Relaxed structures from a DFT study of Al(C2H5)Cp adsorbed on Al-terminated Al3Ta(110)

They can include metastable forms and reference structures, such as a clean host or a free molecule. Learned potentials proposed many of the starting structures, and made any amorphous part.

A slab (Al67C7H10Ta18), relaxed in rev-vdW-DF2 with the first 48 atoms held:
102
Lattice="10.8783 0 0 -2.7196 12.8247 0 0 0 25" pbc="T T F"
Al 1.36 2.138 6
Al 4.079 2.138 6
Al 6.799 2.138 6
Al 9.518 2.138 6
Al -1.36 6.412 6
Al 1.36 6.412 6
Al 4.079 6.412 6
Al 6.799 6.412 6
Al -1.36 10.687 6
Al 1.36 10.687 6
Al 4.079 10.687 6
Al 6.799 10.687 6
Al 0 0 7.36
Ta 2.72 0 7.36
Al 5.439 0 7.36
Ta 8.159 0 7.36
Ta 0 4.275 7.36
Al 2.72 4.275 7.36
Ta 5.439 4.275 7.36
Al 8.159 4.275 7.36
Al 0 8.55 7.36
Ta 2.72 8.55 7.36
Al 5.439 8.55 7.36
Ta 8.159 8.55 7.36
Al 1.36 2.138 8.72
Al 4.079 2.138 8.72
Al 6.799 2.138 8.72
Al 9.518 2.138 8.72
Al -1.36 6.412 8.72
Al 1.36 6.412 8.72
Al 4.079 6.412 8.72
Al 6.799 6.412 8.72
Al -1.36 10.687 8.72
Al 1.36 10.687 8.72
Al 4.079 10.687 8.72
Al 6.799 10.687 8.72
Ta 0 0 10.079
Al 2.72 0 10.079
Ta 5.439 0 10.079
Al 8.159 0 10.079
Al 0 4.275 10.079
Ta 2.72 4.275 10.079
Al 5.439 4.275 10.079
Ta 8.159 4.275 10.079
Ta 0 8.55 10.079
Al 2.72 8.55 10.079
Ta 5.439 8.55 10.079
Al 8.159 8.55 10.079
Al 1.361 2.134 11.417
Al 4.077 2.139 11.412
Al 6.799 2.134 11.408
Al 9.516 2.135 11.406
Al -1.36 6.414 11.414
Al 1.357 6.417 11.406
Al 4.078 6.412 11.388
Al 6.797 6.403 11.415
Al -1.362 10.685 11.411
Al 1.356 10.688 11.412
Al 4.08 10.687 11.413
Al 6.802 10.688 11.413
Ta 2.717 -0.001 12.78
Ta 8.165 0.005 12.77
Ta -0.001 4.276 12.783
Ta 2.708 8.553 12.776
Ta 8.155 8.552 12.783
Ta 5.43 4.253 12.865
Al 5.446 -0.001 12.979
Al 2.695 4.281 13.005
Al 8.172 4.261 12.991
Al -0.012 8.562 13.002
Al 5.438 8.569 13.016
Al -2.717 12.814 12.991
Al 9.537 2.117 14.028
Al 1.318 6.434 14.026
Al 6.828 6.443 14.042
Al 4.021 6.494 14.03
Al 1.348 2.125 14.056
Al 4.038 2.091 14.076
Al 6.838 2.109 14.088
Al 9.517 6.414 14.059
Al -1.36 10.693 14.051
Al 1.36 10.688 14.051
Al 4.078 10.691 14.054
Al 6.793 10.697 14.052
Al 5.078 4.529 15.5
H 3.955 7.027 16.119
H 6.996 0.496 16.176
H 4.31 0.451 16.365
C 6.37 1.348 16.437
C 4.941 1.317 16.558
C 4.159 6.035 16.583
H 2.1 5.282 16.719
C 6.822 2.603 16.87
H 7.86 2.928 16.934
C 4.519 2.545 17.077
C 5.683 3.392 17.24
H 3.495 2.803 17.342
H 4.992 6.3 17.267
C 2.906 5.642 17.382
H 5.737 4.237 17.929
H 2.502 6.49 17.959
H 3.118 4.837 18.101

A slab (Al67C7H10Ta18), relaxed in rev-vdW-DF2 with the first 48 atoms held:
102
Lattice="10.8783 0 0 -2.7196 12.8247 0 0 0 25" pbc="T T F"
Al 1.36 2.138 6
Al 4.079 2.138 6
Al 6.799 2.138 6
Al 9.518 2.138 6
Al -1.36 6.412 6
Al 1.36 6.412 6
Al 4.079 6.412 6
Al 6.799 6.412 6
Al -1.36 10.687 6
Al 1.36 10.687 6
Al 4.079 10.687 6
Al 6.799 10.687 6
Al 0 0 7.36
Ta 2.72 0 7.36
Al 5.439 0 7.36
Ta 8.159 0 7.36
Ta 0 4.275 7.36
Al 2.72 4.275 7.36
Ta 5.439 4.275 7.36
Al 8.159 4.275 7.36
Al 0 8.55 7.36
Ta 2.72 8.55 7.36
Al 5.439 8.55 7.36
Ta 8.159 8.55 7.36
Al 1.36 2.138 8.72
Al 4.079 2.138 8.72
Al 6.799 2.138 8.72
Al 9.518 2.138 8.72
Al -1.36 6.412 8.72
Al 1.36 6.412 8.72
Al 4.079 6.412 8.72
Al 6.799 6.412 8.72
Al -1.36 10.687 8.72
Al 1.36 10.687 8.72
Al 4.079 10.687 8.72
Al 6.799 10.687 8.72
Ta 0 0 10.079
Al 2.72 0 10.079
Ta 5.439 0 10.079
Al 8.159 0 10.079
Al 0 4.275 10.079
Ta 2.72 4.275 10.079
Al 5.439 4.275 10.079
Ta 8.159 4.275 10.079
Ta 0 8.55 10.079
Al 2.72 8.55 10.079
Ta 5.439 8.55 10.079
Al 8.159 8.55 10.079
Al 1.361 2.134 11.417
Al 4.078 2.14 11.412
Al 6.8 2.134 11.407
Al 9.517 2.136 11.405
Al -1.359 6.414 11.414
Al 1.359 6.417 11.408
Al 4.079 6.412 11.388
Al 6.798 6.403 11.413
Al -1.361 10.685 11.411
Al 1.357 10.689 11.412
Al 4.08 10.687 11.414
Al 6.802 10.688 11.414
Ta 2.719 0 12.781
Ta 8.167 0.006 12.771
Ta 0.001 4.277 12.784
Ta 2.71 8.554 12.776
Ta 8.157 8.553 12.783
Ta 5.433 4.255 12.864
Al 5.447 0.001 12.981
Al 2.697 4.281 13.007
Al 8.175 4.261 12.989
Al -0.01 8.562 13.003
Al 5.439 8.569 13.014
Al -2.716 12.814 12.991
Al 9.539 2.117 14.028
Al 1.322 6.434 14.03
Al 6.833 6.445 14.037
Al 4.022 6.494 14.03
Al 1.351 2.126 14.056
Al 4.042 2.095 14.076
Al 6.841 2.112 14.087
Al -1.358 6.414 14.059
Al -1.358 10.693 14.051
Al 1.362 10.689 14.052
Al 4.08 10.692 14.054
Al 6.795 10.697 14.053
Al 5.101 4.541 15.5
H 4.007 7.055 16.107
H 6.958 0.481 16.176
H 4.273 0.506 16.396
C 6.356 1.349 16.442
C 4.929 1.357 16.576
C 4.215 6.068 16.581
H 2.153 5.343 16.789
C 6.845 2.594 16.862
H 7.892 2.892 16.917
C 4.544 2.599 17.092
C 5.732 3.415 17.24
H 5.068 6.339 17.238
H 3.53 2.883 17.366
C 2.982 5.704 17.422
H 5.814 4.267 17.917
H 2.603 6.566 17.995
H 3.205 4.91 18.15

A slab (Al67C7H10Ta18), relaxed in rev-vdW-DF2 with the first 48 atoms held:
102
Lattice="10.8783 0 0 -2.7196 12.8247 0 0 0 25" pbc="T T F"
Al 1.36 2.138 6
Al 4.079 2.138 6
Al 6.799 2.138 6
Al 9.518 2.138 6
Al -1.36 6.412 6
Al 1.36 6.412 6
Al 4.079 6.412 6
Al 6.799 6.412 6
Al -1.36 10.687 6
Al 1.36 10.687 6
Al 4.079 10.687 6
Al 6.799 10.687 6
Al 0 0 7.36
Ta 2.72 0 7.36
Al 5.439 0 7.36
Ta 8.159 0 7.36
Ta 0 4.275 7.36
Al 2.72 4.275 7.36
Ta 5.439 4.275 7.36
Al 8.159 4.275 7.36
Al 0 8.55 7.36
Ta 2.72 8.55 7.36
Al 5.439 8.55 7.36
Ta 8.159 8.55 7.36
Al 1.36 2.138 8.72
Al 4.079 2.138 8.72
Al 6.799 2.138 8.72
Al 9.518 2.138 8.72
Al -1.36 6.412 8.72
Al 1.36 6.412 8.72
Al 4.079 6.412 8.72
Al 6.799 6.412 8.72
Al -1.36 10.687 8.72
Al 1.36 10.687 8.72
Al 4.079 10.687 8.72
Al 6.799 10.687 8.72
Ta 0 0 10.079
Al 2.72 0 10.079
Ta 5.439 0 10.079
Al 8.159 0 10.079
Al 0 4.275 10.079
Ta 2.72 4.275 10.079
Al 5.439 4.275 10.079
Ta 8.159 4.275 10.079
Ta 0 8.55 10.079
Al 2.72 8.55 10.079
Ta 5.439 8.55 10.079
Al 8.159 8.55 10.079
Al 1.359 2.136 11.411
Al 4.077 2.139 11.419
Al 6.799 2.136 11.411
Al 9.518 2.137 11.409
Al -1.358 6.411 11.397
Al 1.361 6.41 11.414
Al 4.081 6.416 11.412
Al 6.796 6.409 11.419
Al -1.358 10.689 11.415
Al 1.362 10.677 11.428
Al 4.081 10.687 11.379
Al 6.803 10.691 11.402
Ta 2.722 0.002 12.787
Ta 8.167 0.002 12.773
Ta -0.011 4.279 12.766
Ta 5.437 4.275 12.784
Ta 8.162 8.552 12.785
Ta 2.735 8.525 12.87
Al 0.01 0.013 13.002
Al 5.436 0.026 13.016
Al 2.709 4.277 12.983
Al 8.151 4.261 12.991
Al -0.007 8.534 12.996
Al 5.466 8.559 12.998
Al 9.523 2.143 14.044
Al 9.495 6.385 14.01
Al 6.836 10.709 14.023
Al 4.124 10.768 13.995
Al 1.357 2.143 14.051
Al 4.075 2.147 14.063
Al 6.8 2.139 14.053
Al 1.317 6.377 14.108
Al 4.12 6.37 14.067
Al 6.809 6.403 14.06
Al -1.357 10.688 14.061
Al 1.342 10.719 14.072
Al 3.088 8.759 15.54
H 1.263 4.643 16.116
H 4.578 10.951 16.157
C 1.751 5.569 16.419
H 0.036 6.987 16.649
H 3.885 4.923 16.664
C 3.135 5.709 16.74
C 1.106 6.79 16.701
C 4.23 10.028 16.672
H 5.181 9.494 16.873
C 3.338 6.999 17.247
C 2.084 7.713 17.187
H 4.275 7.382 17.649
H 1.835 8.605 17.763
H 2.614 10.987 17.814
C 3.594 10.511 17.988
H 4.228 11.254 18.497
H 3.439 9.684 18.698

A slab (Al67C7H10Ta18), relaxed in rev-vdW-DF2 with the first 48 atoms held:
102
Lattice="10.8783 0 0 -2.7196 12.8247 0 0 0 25" pbc="T T F"
Al 1.36 2.138 6
Al 4.079 2.138 6
Al 6.799 2.138 6
Al 9.518 2.138 6
Al -1.36 6.412 6
Al 1.36 6.412 6
Al 4.079 6.412 6
Al 6.799 6.412 6
Al -1.36 10.687 6
Al 1.36 10.687 6
Al 4.079 10.687 6
Al 6.799 10.687 6
Al 0 0 7.36
Ta 2.72 0 7.36
Al 5.439 0 7.36
Ta 8.159 0 7.36
Ta 0 4.275 7.36
Al 2.72 4.275 7.36
Ta 5.439 4.275 7.36
Al 8.159 4.275 7.36
Al 0 8.55 7.36
Ta 2.72 8.55 7.36
Al 5.439 8.55 7.36
Ta 8.159 8.55 7.36
Al 1.36 2.138 8.72
Al 4.079 2.138 8.72
Al 6.799 2.138 8.72
Al 9.518 2.138 8.72
Al -1.36 6.412 8.72
Al 1.36 6.412 8.72
Al 4.079 6.412 8.72
Al 6.799 6.412 8.72
Al -1.36 10.687 8.72
Al 1.36 10.687 8.72
Al 4.079 10.687 8.72
Al 6.799 10.687 8.72
Ta 0 0 10.079
Al 2.72 0 10.079
Ta 5.439 0 10.079
Al 8.159 0 10.079
Al 0 4.275 10.079
Ta 2.72 4.275 10.079
Al 5.439 4.275 10.079
Ta 8.159 4.275 10.079
Ta 0 8.55 10.079
Al 2.72 8.55 10.079
Ta 5.439 8.55 10.079
Al 8.159 8.55 10.079
Al 1.358 2.14 11.404
Al 4.082 2.141 11.418
Al 6.797 2.135 11.413
Al 9.517 2.141 11.411
Al -1.359 6.414 11.411
Al 1.359 6.412 11.409
Al 4.078 6.413 11.412
Al 6.8 6.41 11.419
Al -1.361 10.686 11.416
Al 1.356 10.683 11.404
Al 4.078 10.688 11.383
Al 6.798 10.697 11.411
Ta 0.008 4.273 12.769
Ta 5.439 4.272 12.781
Ta 2.71 8.546 12.776
Ta 8.155 8.548 12.785
Ta -0.002 12.823 12.785
Ta 8.15 0.02 12.872
Al 0.014 0.021 12.992
Al 2.725 4.287 12.991
Al 8.166 4.275 12.978
Al -0.01 8.537 13.002
Al 5.44 8.523 13.015
Al 2.694 12.818 13.005
Al 1.379 2.163 14.027
Al 1.354 6.407 14.046
Al 4.021 10.605 14.004
Al 1.321 10.668 14.027
Al 6.827 10.655 14.033
Al 4.068 2.148 14.056
Al 6.761 2.179 14.079
Al 9.561 2.172 14.097
Al -1.36 6.408 14.052
Al 4.08 6.408 14.055
Al 6.801 6.403 14.064
Al -1.359 10.685 14.06
Al 5.108 12.568 15.523
H 9.542 3.908 16.131
H 3.389 10.541 16.305
C 9.013 3.001 16.421
H 6.878 3.699 16.469
C 7.598 2.895 16.613
H 5.622 9.447 16.589
C 4.23 11.137 16.71
H -0.208 1.566 16.832
C 9.604 1.786 16.804
C 7.323 1.623 17.133
C 8.566 0.892 17.222
C 5.242 10.163 17.338
H 6.343 1.264 17.447
H 3.738 11.742 17.498
H 6.124 10.675 17.758
H 8.735 0.029 17.868
H 4.794 9.571 18.153

A slab (Al67C7H10Ta18), relaxed in rev-vdW-DF2 with the first 48 atoms held:
102
Lattice="10.8783 0 0 -2.7196 12.8247 0 0 0 25" pbc="T T F"
Al 1.36 2.138 6
Al 4.079 2.138 6
Al 6.799 2.138 6
Al 9.518 2.138 6
Al -1.36 6.412 6
Al 1.36 6.412 6
Al 4.079 6.412 6
Al 6.799 6.412 6
Al -1.36 10.687 6
Al 1.36 10.687 6
Al 4.079 10.687 6
Al 6.799 10.687 6
Al 0 0 7.36
Ta 2.72 0 7.36
Al 5.439 0 7.36
Ta 8.159 0 7.36
Ta 0 4.275 7.36
Al 2.72 4.275 7.36
Ta 5.439 4.275 7.36
Al 8.159 4.275 7.36
Al 0 8.55 7.36
Ta 2.72 8.55 7.36
Al 5.439 8.55 7.36
Ta 8.159 8.55 7.36
Al 1.36 2.138 8.72
Al 4.079 2.138 8.72
Al 6.799 2.138 8.72
Al 9.518 2.138 8.72
Al -1.36 6.412 8.72
Al 1.36 6.412 8.72
Al 4.079 6.412 8.72
Al 6.799 6.412 8.72
Al -1.36 10.687 8.72
Al 1.36 10.687 8.72
Al 4.079 10.687 8.72
Al 6.799 10.687 8.72
Ta 0 0 10.079
Al 2.72 0 10.079
Ta 5.439 0 10.079
Al 8.159 0 10.079
Al 0 4.275 10.079
Ta 2.72 4.275 10.079
Al 5.439 4.275 10.079
Ta 8.159 4.275 10.079
Ta 0 8.55 10.079
Al 2.72 8.55 10.079
Ta 5.439 8.55 10.079
Al 8.159 8.55 10.079
Al 1.36 2.136 11.414
Al 4.081 2.147 11.415
Al 6.8 2.138 11.387
Al 9.521 2.133 11.405
Al -1.361 6.416 11.417
Al 1.362 6.414 11.405
Al 4.079 6.416 11.407
Al 6.801 6.41 11.412
Al -1.358 10.69 11.411
Al 1.357 10.687 11.413
Al 4.079 10.688 11.413
Al 6.802 10.686 11.412
Ta 0.001 4.273 12.783
Ta 2.712 8.545 12.77
Ta 8.161 8.55 12.78
Ta 0.004 12.822 12.783
Ta 5.45 12.821 12.776
Ta 5.447 4.297 12.865
Al 2.705 4.289 12.991
Al 8.183 4.269 13.005
Al -0.003 8.56 12.991
Al 5.432 8.55 12.979
Al -2.708 12.812 13.002
Al 2.72 12.805 13.016
Al 4.051 2.107 14.042
Al 6.857 2.056 14.028
Al 9.56 2.116 14.026
Al 1.34 6.432 14.027
Al 1.361 2.136 14.059
Al -1.349 6.424 14.056
Al 4.039 6.441 14.088
Al 6.839 6.459 14.076
Al -1.36 10.682 14.051
Al 1.365 10.677 14.052
Al 4.08 10.683 14.054
Al 6.798 10.686 14.051
Al 5.8 4.022 15.5
H 6.93 1.529 16.118
H 3.864 8.047 16.176
C 4.493 7.197 16.437
H 6.55 8.1 16.369
C 6.725 2.522 16.583
C 5.921 7.232 16.561
H 8.781 3.282 16.707
H 3.007 5.612 16.93
C 4.044 5.941 16.868
C 6.346 6.005 17.079
C 5.184 5.155 17.241
H 5.897 2.253 17.271
H 7.37 5.751 17.347
C 7.981 2.918 17.375
H 8.393 2.072 17.949
H 5.131 4.308 17.927
H 7.77 3.722 18.096
